Relaxed structures: amorphous SiO2/HfO2 with an oxide layer of 75% Zr and 25% Ba

Each slab has the added oxide between SiO2 below and HfO2 above. Learned potentials melted, quenched and relaxed it. DFT then relaxed only its middle, for up to 12 steps.

A slab (Ba2Hf24O110Si24Zr6), relaxed in r2SCAN:
166
Lattice="10.5 0 0 0 10.5 0 0 0 29" pbc="T T F"
O 8.124 0.929 5.074
O 7.974 6.078 5.218
O 0.269 1.223 5.346
O 9.106 3.44 5.274
O 7.489 8.835 5.291
O 5.513 0.102 5.387
Si 9.298 1.867 5.712
Si 7.098 10.354 5.736
O 2.879 0.58 5.886
O 4.642 2.486 5.979
Si 8.251 4.642 5.996
O 5.643 7.14 6.011
Si 7.268 7.373 5.971
O 6.774 4.021 6.196
O 4.247 4.987 6.233
O 1.047 9.253 6.151
Si 1.318 0.357 6.266
Si 4.408 0.924 6.27
O 2.831 7.26 6.33
Si 5.257 3.793 6.665
Si 4.265 6.544 6.653
Si 1.547 7.996 7.057
O 7.22 0.104 7.347
O 9.171 1.807 7.332
O 0.276 7.023 7.339
O 9.016 5.047 7.386
O 8.074 7.434 7.405
O 1.049 0.831 7.803
O 4.71 0.629 7.86
Si 9.333 6.546 7.959
O 5.75 8.758 8.164
O 5.366 3.629 8.278
O 4.401 6.579 8.275
Si 6.03 10.327 8.401
Si 10.263 1.562 8.485
O 2.059 8.61 8.464
O 2.837 3.448 8.838
Si 5.098 7.702 9.206
O 9.521 0.467 9.425
O 0.328 2.752 9.4
Si 4.423 3.492 9.543
O 9.13 6.75 9.542
Si 1.63 3.489 10.024
O 6.418 7.12 10.035
O 6.053 10.39 9.981
Si 2.307 8.547 10.054
O 3.928 8.278 10.191
O 5.099 2.223 10.323
O 4.811 4.709 10.53
O 1.02 4.921 10.452
Si 8.02 7.434 10.524
O 1.188 7.489 10.549
O 8.273 9.015 10.711
Si 8.832 0.064 10.817
Si 6.056 1.118 11.028
O 1.92 9.832 10.986
O 7.708 1.207 11.181
O 2.239 2.855 11.428
Si 1.321 6.161 11.457
Zr 6.283 5.367 11.71
O 2.912 6.139 11.723
O 7.992 6.467 11.813
O 9.977 0.05 11.943
Si 0.991 10.105 12.307
O 5.442 0.906 12.471
O 5.308 6.677 12.763
O 0.534 6.274 12.855
O 1.641 0.892 13.045
Si 2.177 2.426 13.017
O 6.594 3.905 13.015
Si 3.772 6.245 13.061
O 0.881 9.024 13.497
O 3.803 4.764 13.677
O 1.024 3.251 13.848
O 3.527 2.342 13.924
Zr 5.628 2.355 13.853
O 3.111 7.371 14.02
Zr 0.89 7.275 14.608
O 6.964 1.22 14.695
Si 0.84 3.914 15.359
O 1.516 5.401 15.362
Ba 7.601 5.5 15.398
Zr 3.776 4.343 15.638
Ba 0.858 0.419 15.655
O 4.886 6.075 15.656
O 9.694 7.255 15.708
O 5.443 3.26 15.85
Zr 4.122 7.87 15.78
O 9.848 3.65 15.934
O 2.164 8.435 16.102
O 5.791 8.982 16.112
O 9.039 9.785 16.063
Zr 7.273 0.012 16.184
O 2.053 3.133 16.196
Hf 9.341 8.161 17.543
O 7.328 1.619 17.563
O 7.396 7.046 17.635
O 7.546 4.279 17.841
O 3.891 4.474 17.795
O 4.004 7.221 17.801
O 0.495 1.848 17.879
O 3.96 1.952 17.947
O 0.602 7.132 17.899
O 0.473 9.623 17.951
O 3.981 9.654 18.009
Hf 5.739 3.018 18.113
Hf 9.38 3.224 18.105
O 7.502 9.534 18.107
O 0.547 4.389 18.158
Hf 2.188 8.389 18.29
Hf 5.791 8.385 18.34
Hf 2.207 3.059 18.354
Hf 3.991 5.752 19.436
Hf 7.517 5.755 19.354
O 9.18 6.949 19.405
Hf 0.392 0.475 19.477
Hf 3.98 0.543 19.47
Hf 7.557 0.505 19.515
O 9.149 1.769 19.525
Hf 0.453 5.874 19.492
O 5.802 1.658 19.624
O 2.301 6.905 19.709
O 5.759 6.882 19.674
O 2.197 1.619 19.753
O 5.704 4.349 19.76
O 2.373 4.375 19.937
O 9.197 4.434 19.865
O 2.197 9.643 19.92
O 5.727 9.643 19.942
O 9.247 9.765 19.983
O 0.491 0.306 21.583
O 3.991 0.313 21.58
O 7.491 0.313 21.582
O 0.495 5.556 21.587
O 3.991 5.564 21.584
O 7.49 5.565 21.587
O 0.493 3.03 21.777
O 3.992 3.038 21.78
O 7.495 3.039 21.775
O 0.491 8.28 21.768
O 3.992 8.286 21.782
O 7.491 8.287 21.78
Hf 2.242 4.151 22.07
Hf 5.743 4.155 22.065
Hf 9.245 4.153 22.069
Hf 2.24 9.4 22.061
Hf 5.741 9.403 22.067
Hf 9.242 9.402 22.062
Hf 0.491 1.562 23.168
Hf 3.99 1.565 23.166
Hf 7.492 1.569 23.164
Hf 0.492 6.817 23.166
Hf 3.991 6.815 23.171
Hf 7.491 6.818 23.171
O 2.24 0.27 23.533
O 5.739 0.275 23.537
O 9.24 0.272 23.535
O 2.244 5.522 23.541
O 5.74 5.524 23.539
O 9.242 5.524 23.54
O 2.24 2.712 23.598
O 5.744 2.715 23.59
O 9.242 2.714 23.595
O 2.236 7.965 23.593
O 5.742 7.966 23.599
O 9.245 7.967 23.591

A slab (Ba2Hf24O110Si24Zr6), relaxed in r2SCAN:
166
Lattice="10.5 0 0 0 10.5 0 0 0 29" pbc="T T F"
O 7.371 4.934 5.125
O 4.651 5.591 5.097
O 2.756 3.813 5.333
O 6.246 7.569 5.311
O 1.428 1.684 5.372
O 9.384 2.866 5.366
O 9.777 0.232 5.636
Si 6.162 5.963 5.614
O 4.251 1.66 5.799
Si 10.389 1.69 5.94
Si 3.29 5.213 5.915
O 2.093 6.323 5.928
O 6.211 10.37 5.937
Si 2.782 2.344 6.021
O 6.855 2.518 5.976
Si 8.045 3.649 5.953
O 8.3 8.687 6.085
O 0.492 8.458 6.275
Si 6.706 8.83 6.257
Si 5.757 1.38 6.412
Si 9.676 9.382 6.52
Si 1.117 7.121 6.966
O 6.214 5.723 7.219
O 8.59 4.231 7.393
O 3.717 4.89 7.445
O 10.267 6.33 7.452
O 10.495 1.789 7.572
O 2.528 2.356 7.639
O 6.161 8.542 7.754
O 5.701 1.542 8.024
O 9.468 9.701 8.091
Si 9.78 4.975 8.218
O 2.06 7.514 8.237
O 0.676 4.146 8.257
Si 5.046 5.304 8.251
Si 1.121 2.605 8.413
O 5.601 4.073 9.099
O 4.696 6.657 9.065
Si 5.716 7.922 9.176
Si 5.527 2.47 9.354
O 9.243 5.148 9.717
Si 9.636 9.746 9.699
Si 1.567 7.703 9.775
O 1.468 2.147 9.927
O 4.083 2.215 9.957
O 6.914 7.19 10.014
O 0.456 8.856 9.955
O 5.033 9.15 9.981
O 1.015 6.288 10.312
O 9.702 0.684 10.447
O 6.664 2.193 10.476
O 8.345 9.166 10.505
O 2.808 8.032 10.694
Si 2.802 1.752 10.793
Si 10.127 5.775 10.925
O 2.972 0.134 10.956
Si 3.799 9.244 11.043
Si 7.898 7.766 11.152
O 9.241 6.971 11.495
Si 9.451 0.885 12.059
Si 6.95 2.472 12.057
O 10.44 4.771 12.114
O 2.835 2.477 12.227
O 8.004 3.726 12.313
O 7.857 1.142 12.504
O 10.196 2.257 12.469
O 4.312 8.882 12.503
O 7.097 7.674 12.559
O 5.624 2.878 12.883
Si 9.549 3.672 12.885
O 10.137 10.21 12.912
Ba 5.108 5.523 13.477
Hf 3.779 2.184 13.957
O 5.006 0.725 14.238
Si 7.316 7.924 14.161
O 2.402 0.645 14.369
Zr 3.938 9.513 14.353
O 9.623 3.912 14.462
O 8.758 8.485 14.599
O 6.013 8.768 14.58
O 2.018 8.639 14.65
Zr 0.604 10.183 14.663
O 3.971 3.799 15.132
O 7.084 6.594 15.124
O 3.954 6.984 15.402
O 10.057 1.223 15.487
Ba 7.219 0.681 15.64
O 0.295 6.48 16.008
Hf 10.081 3.048 16.162
Hf 2.067 7.343 16.271
O 4.465 9.438 16.32
Zr 9.153 7.472 16.438
O 1.454 3.395 16.549
Zr 5.553 7.644 16.531
O 0.118 9.078 16.464
O 7.293 8.688 16.849
O 3.693 1.675 16.972
O 8.237 3.203 16.981
Hf 3.323 3.624 17.117
O 2.625 5.777 17.567
O 2.397 8.695 17.742
O 5.888 5.989 17.814
O 8.681 5.88 17.884
Zr 3.745 10.409 17.91
O 5.874 0.5 18.149
O 8.863 0.297 18.192
O 1.751 0.547 18.228
Hf 7.184 4.343 18.252
O 5.333 3.382 18.362
O 9.2 8.337 18.442
Hf 0.528 9.378 18.473
O 5.223 8.426 18.606
Zr 7.32 9.442 18.74
O 0.034 2.64 19.123
O 2.563 3.614 19.155
O 0.771 7.484 19.303
Hf 2 5.747 19.471
Hf 5.692 1.798 19.634
O 7.493 2.845 19.635
Hf 9.047 1.541 19.703
Hf 1.772 1.869 19.707
Hf 9.19 6.7 19.673
Hf 5.651 6.79 19.712
O 3.807 0.823 19.93
O 7.369 7.921 20.045
O 7.271 5.432 20.103
O 0.224 0.178 20.215
O 0.149 5.279 20.223
O 3.867 5.849 20.199
O 7.226 0.36 20.279
O 2.029 1.489 21.843
O 5.523 1.488 21.837
O 9.032 1.491 21.835
O 2.029 6.738 21.84
O 5.527 6.739 21.84
O 9.03 6.742 21.837
O 2.027 4.216 22.033
O 5.524 4.217 22.029
O 9.026 4.219 22.03
O 2.03 9.464 22.031
O 5.525 9.467 22.035
O 9.029 9.471 22.031
Hf 0.28 0.087 22.324
Hf 3.777 0.085 22.328
Hf 7.277 0.084 22.322
Hf 0.276 5.335 22.323
Hf 3.776 5.336 22.324
Hf 7.276 5.336 22.323
Hf 9.027 2.749 23.418
Hf 2.027 2.751 23.425
Hf 5.525 2.75 23.418
Hf 2.027 8 23.422
Hf 5.527 7.999 23.423
Hf 9.028 8.002 23.419
O 0.277 1.461 23.795
O 3.778 1.462 23.797
O 7.278 1.461 23.788
O 0.274 3.902 23.848
O 7.274 3.9 23.844
O 0.278 6.712 23.791
O 3.776 6.711 23.795
O 7.278 6.711 23.791
O 0.278 9.154 23.849
O 7.277 9.152 23.848
O 3.777 3.903 23.851
O 3.776 9.152 23.855

A slab (Ba2Hf24O110Si24Zr6), relaxed in r2SCAN:
166
Lattice="10.5 0 0 0 10.5 0 0 0 30" pbc="T T F"
O 0.847 8.879 5.443
O 0.932 1.259 5.659
O 0.265 6.257 5.77
O 2.784 7.264 5.785
Si 1.23 7.497 6.213
Si 0.783 10.255 6.294
O 1.045 3.868 6.364
O 8.918 4.305 6.432
O 5.348 8.243 6.395
O 4.71 5.647 6.523
Si 4.135 7.156 6.642
Si 10.377 4.962 6.677
Si 1.398 2.364 6.787
O 9.794 10.191 6.89
O 8.168 1.87 7.013
O 2.973 2.084 7.089
O 4.761 0.127 7.179
O 6.418 3.913 7.21
O 2.071 10.156 7.312
Si 7.937 3.423 7.387
O 7.31 9.97 7.395
Si 5.804 9.42 7.463
Si 8.584 0.428 7.637
Si 3.33 0.616 7.719
Si 5.347 4.935 7.838
O 1.03 7.616 7.843
O 0.608 2.029 8.168
O 10.328 5.417 8.239
O 3.703 7.353 8.201
O 4.253 4.157 8.748
O 5.888 6.121 8.861
O 8.192 3.64 8.96
Si 0.256 6.779 9.008
O 5.713 8.797 8.967
O 9.165 0.664 9.159
O 3.46 0.611 9.326
Si 4.938 7.411 9.257
Si 0.014 1.458 9.568
O 9.383 7.421 9.671
O 1.388 6.9 10.139
Si 9.024 3.831 10.327
O 10.195 2.779 10.41
Si 4.097 4.082 10.385
O 0.903 0.643 10.678
O 9.726 5.216 10.748
O 4.114 7.43 10.673
O 2.977 5.106 10.849
O 3.521 2.718 10.973
O 5.493 4.394 11.145
Si 8.956 6.638 11.052
Si 2.686 6.664 11.066
O 7.393 6.178 11.23
Zr 3.418 0.849 11.26
O 7.961 3.576 11.569
Si 6.838 4.792 11.903
O 5.149 0.643 12.145
Si 0.564 0.54 12.366
O 9.511 7.246 12.408
O 2.208 6.929 12.56
O 10.275 9.745 12.745
O 2.132 0.574 12.845
O 7.413 9.944 12.8
O 10.237 1.831 12.924
Si 6.285 0.463 13.291
O 6.855 4.729 13.498
Zr 0.643 6.2 13.637
Zr 8.884 2.984 13.697
O 9.859 4.63 13.679
O 7.057 1.865 13.818
Zr 8.736 8.833 13.796
O 7.415 7.398 14.271
O 5.585 0.134 14.717
O 0.008 7.792 14.718
O 1.741 5.654 15.107
Zr 6.775 5.865 15.23
Ba 2.954 0.431 15.47
O 8.409 9.745 15.645
O 9.031 2.382 15.733
O 4.887 5.934 15.821
Hf 6.507 1.583 15.916
O 6.711 3.819 16.113
Si 0.672 8.411 16.073
O 0.624 9.986 16.099
O 4.722 2.137 16.274
O 2.236 8.051 16.37
O 8.518 5.617 16.452
Zr 3.003 6.187 16.561
O 3.045 4.068 16.786
O 1.165 1.998 16.896
Si 10.116 2.361 16.962
Si 7.857 9.417 17.133
O 10.256 7.673 17.235
O 7.554 7.783 17.198
O 6.6 10.454 17.299
Hf 4.977 3.883 17.482
O 10.21 3.921 17.534
Si 8.884 6.841 17.472
Hf 8.042 3.939 17.82
O 6.544 2.439 18.059
Hf 1.72 3.791 18.217
O 9.227 1.848 18.261
O 4.118 5.714 18.348
O 1.397 5.774 18.257
O 6.595 5.2 18.422
O 8.799 9.524 18.462
O 4.149 9.929 18.683
Ba 0.733 10.274 18.664
O 3.975 2.553 18.873
O 9.085 6.11 18.929
Hf 5.587 0.829 19.025
O 1.089 2.355 19.575
O 8.088 3.778 19.895
Hf 0.472 6.243 20.017
O 7.012 0.135 20.134
O 2.288 7.519 20.126
O 2.511 4.361 20.239
Hf 9.656 2.532 20.27
Hf 7.179 5.63 20.338
Hf 3.762 5.975 20.264
Hf 3.475 9.243 20.41
O 7.405 7.579 20.456
Hf 8.38 9.286 20.462
O 2.215 0.315 20.649
Hf 2.95 2.161 20.573
O 9.829 0.64 20.84
O 10.4 4.443 20.842
O 5.361 4.75 20.8
O 10.182 7.908 20.777
O 4.67 0.892 20.864
O 4.784 7.731 20.866
O 3.691 2.539 22.474
O 8.938 2.538 22.47
O 3.686 6.031 22.476
O 8.935 6.031 22.478
O 3.689 9.53 22.477
O 8.938 9.528 22.476
O 0.964 2.534 22.671
O 6.215 2.533 22.666
O 0.961 6.033 22.679
O 6.213 6.032 22.673
O 0.963 9.53 22.674
O 6.213 9.531 22.671
Hf 5.101 0.783 22.96
Hf 10.352 0.783 22.957
Hf 5.098 4.282 22.959
Hf 10.348 4.282 22.963
Hf 5.098 7.78 22.96
Hf 10.349 7.782 22.966
Hf 2.436 2.533 24.058
Hf 7.686 2.533 24.055
Hf 2.435 6.031 24.063
Hf 7.684 6.031 24.061
Hf 2.434 9.531 24.061
Hf 7.684 9.531 24.059
O 3.729 0.784 24.43
O 8.977 0.785 24.424
O 3.727 4.282 24.432
O 8.977 4.281 24.434
O 3.726 7.781 24.431
O 8.976 7.782 24.436
O 1.289 0.783 24.484
O 6.538 0.784 24.484
O 1.286 4.281 24.49
O 6.536 4.281 24.484
O 1.286 7.784 24.494
O 6.536 7.783 24.486
